Relaxed structures: amorphous Al31Ca25Si25P19 oxide

A learned potential made each cell by melting and quenching, and DFT then relaxed it at 0 K.

A cell of the glass, with its volume free (Al11Ca9O61P7Si9), relaxed in r2SCAN+rVV10:
97
Lattice="10.7707 0 0 0 10.7707 0 0 0 10.7707" pbc="T T T"
Ca 8.079 3.949 0.1
O 6.393 9.99 0.171
Si 3.742 0.45 0.293
Si 0.843 1.036 0.276
O 7.914 6.233 0.325
O 5.897 4.203 0.644
O 3.37 6.171 0.565
Ca 5.721 6.554 0.719
O 10.286 7.506 0.702
O 2.323 0.958 0.964
O 1.228 3.895 1.159
Ca 8.654 10.682 1.19
O 10.475 1.02 1.336
O 7.799 2.049 1.504
O 1.558 8.752 1.641
O 4.523 0.119 1.713
Si 5.696 9.736 1.677
O 3.918 3.16 1.759
P 5.165 3.975 1.936
O 5.146 8.284 1.894
Si 0.179 7.948 2.107
Al 2.234 3.222 2.372
O 8.484 4.121 2.732
O 4.972 5.308 2.667
O 9.859 9.069 2.713
O 6.891 10.233 2.655
P 7.699 2.838 2.789
O 6.122 3.193 2.961
Ca 2.901 6.478 3.008
O 0.516 6.769 3.117
Ca 2.526 10.489 3.321
O 2.132 1.887 3.512
O 2.395 4.375 3.73
O 7.894 2.05 4.059
Si 9.988 9.441 4.329
Ca 9.87 5.293 4.423
Al 7.006 10.205 4.39
O 3.339 8.39 4.506
O 0.682 9.951 4.618
O 8.819 10.589 4.661
Al 2.715 2.964 4.777
Ca 5.86 4.945 4.865
O 7.808 6.112 4.888
O 6.855 8.594 4.906
O 4.458 2.597 5.14
O 9.516 8.096 5.125
O 5.928 0.543 5.172
Al 8.893 1.524 5.387
O 3.877 6.085 5.373
O 3.454 0.347 5.508
Si 7.928 7.583 5.516
O 10.172 2.615 5.562
P 4.684 1.196 5.78
P 3.501 7.527 5.751
O 2.07 3.171 6.34
O 6.929 3.627 6.412
O 2.173 7.5 6.526
Ca 1.822 9.815 6.494
O 10.333 5.969 6.84
O 4.562 8.091 6.756
Al 0.553 2.494 6.89
O 8.214 1.003 6.953
Ca 1.819 5.269 7.091
O 8.073 7.727 7.121
O 4.905 1.338 7.29
O 6.098 5.782 7.3
O 0.67 0.832 7.447
Al 9.8 7.566 7.447
P 6.705 4.401 7.672
O 10.685 9.033 7.742
O 0.172 3.761 8.006
Al 5.159 7.062 8.034
P 7.876 0.665 8.373
Al 9.786 5.01 8.371
O 7.045 10.11 8.396
O 8.014 4.561 8.482
O 5.629 3.796 8.604
Al 10.66 10.544 8.551
Al 5.334 2.085 8.796
O 3.777 6.23 8.821
O 7.065 1.711 9.109
O 9.657 6.734 9.066
O 9.141 0.428 9.211
O 5.933 7.859 9.379
O 1.886 4.964 9.621
Si 6.901 9.092 9.682
O 1.862 7.48 9.809
O 0.912 2.27 9.988
P 2.748 6.234 9.974
O 4.399 1.518 10.098
O 0.774 10.361 10.117
O 10.095 4.502 10.193
O 8.387 8.682 10.211
Si 0.785 3.867 10.385
O 3.408 9.8 10.358
Si 9.043 7.171 10.502
Al 1.898 9.011 10.686

A cell of the glass, with its volume free (Al11Ca9O61P7Si9), relaxed in r2SCAN+rVV10:
97
Lattice="10.8045 0 0 0 10.8045 0 0 0 10.8045" pbc="T T T"
O 5.74 3.807 0.123
O 6.562 6.327 0.128
O 10.047 2.551 0.313
P 0.942 10.029 0.381
P 9.355 3.845 0.653
O 4.438 8.982 0.684
O 10.234 5.033 0.816
O 10.487 9.239 0.772
O 7.944 8.896 0.951
Al 6.103 9.4 0.95
Ca 1.929 2.296 1.205
O 3.988 1.648 1.474
O 1.497 10.742 1.588
Ca 8.565 1.174 1.669
O 8.302 3.59 1.717
O 6.299 0.171 1.842
Ca 6.561 5.163 2.147
O 4.231 5.555 2.085
O 8.398 6.737 2.351
O 2.188 7.065 2.393
P 7.848 8.154 2.394
Ca 3.015 9.191 2.383
Si 5.036 1.037 2.46
O 6.316 8.222 2.474
Ca 10.715 6.291 2.588
O 1.965 4.629 2.761
P 2.953 5.808 2.875
O 1.3 2.117 3.337
O 5.779 2.142 3.414
O 8.606 8.996 3.384
O 4.228 0.038 3.53
O 9.547 1.045 3.695
Si 0.213 1.388 4.237
O 7.248 4.024 4.249
O 3.304 5.953 4.38
O 3.549 8.681 4.617
O 0.903 10.687 4.745
Si 6.331 2.795 4.768
O 9.655 5.502 4.764
Ca 2.259 3.563 4.893
O 0.915 6.699 4.874
Ca 8.008 10.449 4.922
Si 4.362 10.059 4.973
Al 2.589 7.379 5.365
O 5.892 9.862 5.39
Al 8.182 4.812 5.473
O 0.299 2.231 5.624
O 7.216 1.767 5.673
O 5.138 3.372 5.715
P 10.76 5.926 5.774
O 7.12 6.113 5.873
P 0.663 9.926 6.048
O 9.962 9.568 6.118
O 3.648 0.091 6.203
O 1.535 8.733 6.193
O 0.578 4.672 6.363
O 8.782 3.688 6.735
O 2.969 6.662 6.889
O 10.144 6.781 6.879
Al 10.479 3.038 7.033
Si 6.93 6.961 7.192
O 7.776 8.357 7.233
O 0.965 -0.001 7.332
Al 7.876 2.142 7.288
O 3.184 3.34 7.414
Al 4.939 3.728 7.396
O 5.407 7.52 7.44
Al 9.512 8.328 7.366
Ca 5.691 9.783 7.625
Al 2.771 0.055 7.721
O 9.542 1.59 7.85
O 7.192 0.616 8.035
Si 4.104 6.641 7.97
O 0.88 2.98 8.34
O 6.483 3.142 8.292
O 4.762 5.195 8.268
O 7.388 5.994 8.402
O 3.652 9.687 8.602
P 2.361 2.889 8.667
O 10.047 9.21 8.742
Al 10.273 0.23 8.783
O 2.803 1.421 8.808
O 3.661 7.132 9.446
Si 7.363 0.375 9.619
Si 6.815 3.304 9.934
O 2.677 3.627 9.948
Si 7.786 6.136 9.961
O 9.005 7.163 10.014
Al 3.513 8.764 10.047
O 6.347 10.012 10.015
O 0.676 0.273 10.087
O 8.269 4.331 10.122
O 8.855 10.729 10.09
O 7.305 1.822 10.375
Al 9.219 8.87 10.401
Ca 4.195 5.28 10.636
O 1.907 8.949 10.702

A cell of the glass, with its volume free (Al11Ca9O61P7Si9), relaxed in r2SCAN+rVV10:
97
Lattice="10.8295 0 0 0 10.8295 0 0 0 10.8295" pbc="T T T"
O 8.033 8.77 0.1
O 4.213 1.647 0.394
Al 1.366 6.127 0.352
Ca 3.75 8.357 0.41
O 7.196 1.321 0.485
Ca 0.618 3.212 0.465
O 5.904 7.607 0.533
P 2.875 0.979 0.64
O 10.461 6.82 0.746
O 2.888 10.318 0.743
P 8.647 1.552 0.803
O 2.418 4.667 0.908
O 9.381 0.145 1.089
Ca 5.427 3.374 1.199
P 7.138 8.206 1.185
O 2.492 6.95 1.676
O 2.28 1.637 1.938
O 7.978 7.078 1.93
Si 3.114 5.498 2.143
O 8.742 2.224 2.183
O 4.71 5.314 2.164
Al 9.742 7.35 2.246
O 10.331 8.989 2.25
O 10.783 4.203 2.325
O 6.764 9.181 2.318
Si 9.87 10.489 2.601
O 0.165 0.692 3.094
Si 1.717 1.09 3.427
O 6.425 3.322 3.351
Ca 6.571 5.854 3.485
O 10.46 6.403 3.499
Al 8.139 2.951 3.609
O 8.708 4.623 3.619
P 10.273 4.841 3.576
O 2.395 5.102 3.594
O 8.672 10.478 3.674
Al 7.134 9.249 4.079
O 2.491 10.727 4.07
O 1.728 2.467 4.285
O 4.109 3.462 4.459
O 8.272 7.896 4.47
Si 2.556 3.811 4.601
O 5.604 8.278 4.553
Si 5.573 2.907 4.727
O 5.431 1.329 4.81
O 0.05 4.45 4.884
O 8.35 2.049 5.082
O 5.013 5.944 5.13
Al 8.799 0.311 5.379
Ca 1.215 6.388 5.448
O 3.282 7.758 5.504
O 7.21 10.272 5.534
P 4.774 7.431 5.555
O 6.441 3.657 5.929
O 7.544 6.032 5.88
P 8.437 7.252 5.865
O 10.349 10.3 5.91
Ca 2.225 9.82 5.956
Al 5.822 0.314 6.143
O 2.323 4.425 6.087
O 9.931 6.986 6.15
O 4.51 10.09 6.647
Al 5.934 5.376 6.729
Al 7.737 2.441 6.838
O 5.389 7.357 6.974
O 8.2 8.258 7.016
O 9.093 1.156 7.178
Si 10.378 0.199 7.404
O 6.447 1.354 7.381
O 1.025 8.062 7.4
O 4.581 4.565 7.515
O 1.034 0.797 7.64
Si 3.016 4.509 7.592
Al 10.031 8.176 7.629
O 2.475 6.007 8.038
O 8.108 3.542 8.178
Si 4.296 9.922 8.253
O 2.469 3.254 8.425
O 6.778 5.606 8.392
Si 2.117 7.514 8.477
O 3.294 8.651 8.49
O 10.096 9.815 8.454
O 3.621 0.525 8.643
Al 2.226 1.571 8.652
Ca 6.929 7.901 8.927
O 9.595 7.303 9.071
P 7.359 4.414 9.192
O 5.576 9.726 9.181
Ca 5.86 1.258 9.519
O 6.294 3.631 9.94
O 0.447 5.044 10.06
Al 9.815 5.941 10.102
O 1.742 7.523 10.057
O 8.323 5.037 10.225
O 1.824 1.423 10.396
O 9.495 2.231 10.611
Ca 10.284 9.052 10.58

A cell of the glass, with its volume free (Al11Ca9O61P7Si9), relaxed in r2SCAN+rVV10:
97
Lattice="10.847 0 0 0 10.847 0 0 0 10.847" pbc="T T T"
O 0.747 3.185 0.035
O 3.521 3.2 0.036
O 10.101 6.127 0.253
O 6.426 3.257 0.36
Si 7.933 2.61 0.504
Si 2.15 3.852 0.469
P 2.805 6.633 0.53
Al 1.489 8.851 0.674
O 4.575 0.839 0.839
O 7.724 1.035 0.768
O 4.197 6.264 0.907
Al 4.854 2.576 0.958
Ca 6.327 5.748 0.989
Ca 8.374 8.915 1.016
O 2.717 10.034 1.154
O 8.677 3.569 1.621
O 1.86 7.164 1.637
O 5.133 9.466 1.585
P 4.009 10.582 1.689
O 0.107 9.134 1.787
O 1.973 4.06 2.075
O 6.708 7.701 2.283
Ca 0.144 5.491 2.384
O 4.552 2.927 2.629
P 5.672 8.678 2.841
O 7.082 4.988 2.99
P 8.148 3.909 3.083
O 3.905 0.035 3.171
Al 2.978 3.301 3.311
Si 10.456 8.892 3.307
O 4.422 7.985 3.383
O 8.961 9.456 3.411
O 7.57 2.63 3.649
O 10.266 7.28 3.664
O 9.397 4.424 3.766
O 2.138 1.789 3.868
O 6.342 9.555 3.869
Ca 8.161 0.525 4.288
O 10.274 1.2 4.468
O 3.486 4.273 4.64
O 1.02 5.514 4.626
Ca 7.794 7.623 4.599
O 0.687 9.116 4.572
Ca 5.598 3.287 4.699
Al 3.274 0.431 4.774
Si 0.886 1.534 4.943
Al 0.825 7.239 4.922
Al 4.165 8.026 5.114
O 2.616 7.239 5.414
Al 2.609 5.377 5.646
O 5.669 7.242 5.636
O 1.661 0.268 5.713
O 4.186 1.619 5.719
O 3.929 9.731 5.65
Ca 10.292 4.331 5.797
O 0.978 2.773 5.958
O 7.093 1.372 6.096
O 6.576 4.803 6.099
Al 0.82 9.634 6.436
O 0.095 7.757 6.566
Si 5.577 5.964 6.675
O 9.023 5.884 6.768
O 8.325 8.382 6.778
O 4.036 5.617 6.883
O 1.598 5.106 7.122
Si 9.481 7.385 7.244
Si 4.148 1.739 7.347
Si 3.711 9.64 7.334
P 7.051 1.972 7.467
Al 1.552 3.414 7.495
O 2.164 9.201 7.479
O 7.963 3.188 7.609
Al 7.711 4.96 7.657
O 5.581 2.47 7.762
O 10.607 10.249 7.776
O 4.14 0.224 7.949
O 4.531 8.396 7.876
O 2.971 2.595 7.967
O 6.407 6.154 8.094
Ca 2.566 6.974 8.149
O 0.042 3.306 8.357
O 7.365 0.951 8.553
Ca 6.668 8.368 8.564
O 9.677 7.311 8.898
O 8.586 5.088 9.283
P 10.68 10.43 9.296
O 0.304 1.026 9.601
Si 10.619 2.589 9.739
O 9.295 10.278 9.924
P 9.081 6.324 10.018
O 0.76 9.468 9.998
Al 7.657 0.161 10.065
O 9.067 2.605 10.18
O 6.857 9.56 10.347
O 2.65 7.78 10.36
O 7.847 7.039 10.6
O 2.115 5.398 10.666

A cell of the glass, with its volume free (Al12Ca9O60P6Si9), relaxed in r2SCAN+rVV10:
96
Lattice="10.7448 0 0 0 10.7448 0 0 0 10.7448" pbc="T T T"
O 5.29 0.796 0.124
O 8.527 1.803 0.129
O 9.84 4.988 0.096
O 2.488 7.682 0.059
Al 9.793 3.152 0.353
O 5.155 7.841 0.408
Ca 4.592 4.461 0.486
O 9.944 7.513 0.502
O 8.624 9.871 0.518
O 0.446 2.051 0.693
O 2.231 0.418 1.026
Si 8.349 0.594 1.193
O 6.067 3.065 1.268
Si 9.62 8.845 1.329
Si 5.669 1.535 1.549
O 6.22 5.923 1.636
O 0.265 9.603 1.614
O 2.581 4.429 1.686
P 5.51 7.255 1.803
Al 0.522 0.641 1.929
O 6.935 0.605 1.946
O 9.447 3.46 2.127
Ca 1.982 8.232 2.12
O 9.426 0.666 2.445
O 6.411 8.327 2.445
Al 3.025 0.619 2.572
O 4.467 1.527 2.603
Ca 7.38 4.18 2.597
O 1.172 6.228 2.554
O 4.245 7.037 2.609
O 8.978 8.342 2.735
O 3.668 9.655 2.847
P 1.929 4.981 2.958
O 1.493 0.82 3.41
Si 10.028 3.562 3.641
O 0.898 3.964 3.622
Si 7.618 8.527 3.58
Al 8.67 0.819 4.147
O 7.482 2.139 4.095
O 2.895 5.127 4.145
O 9.168 4.794 4.302
P 3.692 9.31 4.333
O 7.522 9.958 4.283
O 9.985 2.181 4.458
O 7.435 7.28 4.646
O 2.42 8.486 4.603
O 6.524 4.662 4.836
Ca 4.757 6.207 4.752
O 3.551 0.04 4.887
O 4.877 8.618 4.922
Al 7.984 5.673 5.229
Al 6.567 2.908 5.289
O 9.65 10.585 5.436
O 5.174 1.839 5.499
Ca 0.832 1.105 5.704
P 4.099 0.98 6.076
Ca 1.796 4.733 6.232
O 0.582 6.828 6.248
Al 1.993 7.848 6.272
O 2.904 1.738 6.524
Ca 6.473 8.933 6.494
O 3.238 6.624 6.615
O 0.314 3.086 6.879
O 8.508 5.974 6.925
P 9.203 10.206 6.878
O 7.021 3.044 6.981
O 9.19 8.656 7.02
O 4.631 10.644 7.047
O 2.058 9.337 7.139
O 7.743 10.656 7.119
O 4.557 4.347 7.245
Al 9.951 7.049 7.277
O 5.959 6.782 7.376
O 10.071 0.227 7.839
Al 4.402 6.056 7.784
Si 5.786 3.535 7.935
Al 3.338 9.893 8.129
Al 7.253 5.976 8.262
P 0.531 3.135 8.39
Ca 8.275 1.661 8.555
O 5.359 2.143 8.664
O 1.386 4.378 8.681
O 4.207 8.571 8.838
O 1.245 1.878 8.866
O 10.449 6.666 8.904
O 6.487 4.543 8.988
O 9.914 3.146 9.143
O 3.245 0.436 9.287
O 3.994 6.065 9.514
O 7.948 6.694 9.658
Si 4.362 1.502 9.77
Si 3.903 7.622 10.089
Si 9.437 6.413 10.161
O 3.406 2.641 10.427
Al 1.913 1.567 10.463
Ca 1.416 5.685 10.555

A cell of the glass, with its volume free (Al11Ca9O61P7Si9), relaxed in r2SCAN+rVV10:
97
Lattice="10.9884 0 0 0 10.9884 0 0 0 10.9884" pbc="T T T"
O 4.074 4.494 0.183
O 6.404 3.006 0.349
Ca 10.57 5.064 0.284
O 8.655 6.396 0.358
Si 2.029 1.207 0.486
O 3.259 0.247 0.784
P 4.107 7.723 0.82
O 4.907 8.994 0.793
O 6.233 0.184 1.018
O 2.349 2.68 1.112
O 0.619 0.685 1.172
O 1.719 5.207 1.251
O 2.671 7.928 1.27
Si 2.948 4.127 1.35
Al 6.725 1.73 1.493
Al 5.385 5.053 1.557
Al 4.658 10.601 1.566
O 8.482 1.683 1.833
O 4.763 6.746 1.787
Ca 7.738 9.412 1.757
Al 1.707 6.725 2.115
O 0.112 7.387 2.085
O 3.992 4.395 2.563
O 6.676 4.893 2.663
O 9.835 9.772 2.78
Al 0.457 0.229 2.871
O 6.087 2.155 3.07
Si 10.939 8.627 3.101
O 1.237 9.646 3.275
O 4.858 10.563 3.288
O 1.835 1.19 3.526
Si 8.676 1.507 3.46
O 7.594 7.949 3.482
O 10.213 1.161 3.838
O 1.7 3.709 3.789
Al 6.769 3.661 3.836
O 2.143 6.326 3.767
O 7.69 0.265 3.943
Al 5.914 0.637 4.104
O 8.35 2.912 4.24
Ca 4.499 6.111 4.43
P 2.112 2.326 4.465
O 3.639 2.353 4.649
O 8.715 5.923 4.639
O 10.812 8.07 4.642
Si 1.63 5.11 4.719
P 7.718 7.116 4.722
O 5.649 3.979 5.157
O 0.114 5.208 5.239
Ca 9.233 10.006 5.184
O 6.412 6.729 5.39
Al 10.112 6.707 5.538
O 3.864 8.183 5.499
Ca 1.781 9.421 5.516
O 5.769 1.398 5.715
Ca 10.179 2.974 5.724
O 1.361 2.312 5.753
Si 4.813 2.722 5.764
O 8.522 7.922 5.846
O 2.727 5.053 5.908
O 5.889 9.636 6.307
P 4.432 9.192 6.513
O 0.092 10.47 6.533
O 8.991 0.962 6.651
O 3.468 10.329 6.693
O 4.158 3.021 7.172
O 10.672 6.93 7.203
Ca 6.94 0.473 7.546
Si 10.353 0.558 7.47
Al 3.011 4.278 7.479
Ca 6.88 7.856 7.454
O 0.017 2.012 7.866
O 4.539 8.345 7.89
O 8.001 9.547 8.335
O 3.835 5.633 8.381
O 1.707 7.795 8.362
O 1.78 3.791 8.563
P 0.237 7.276 8.573
Al 3.358 7.33 8.681
O 7.541 6.488 9.021
O 10.066 10.967 8.975
O 5.878 3.902 9.09
O 10.376 8.429 9.15
Si 0.859 2.63 9.162
O 7.557 1.971 9.341
Si 9.223 9.594 9.373
O 0.248 6.139 9.529
Al 4.824 5.198 9.783
O 1.726 1.416 9.876
P 6.953 3.211 9.911
O 8.116 4.305 10.12
O 10.769 3.076 10.282
O 4.061 7.122 10.348
P 7.685 5.868 10.364
Ca 9.715 1.119 10.94
O 6.223 5.721 10.93
O 8.873 9.858 10.9
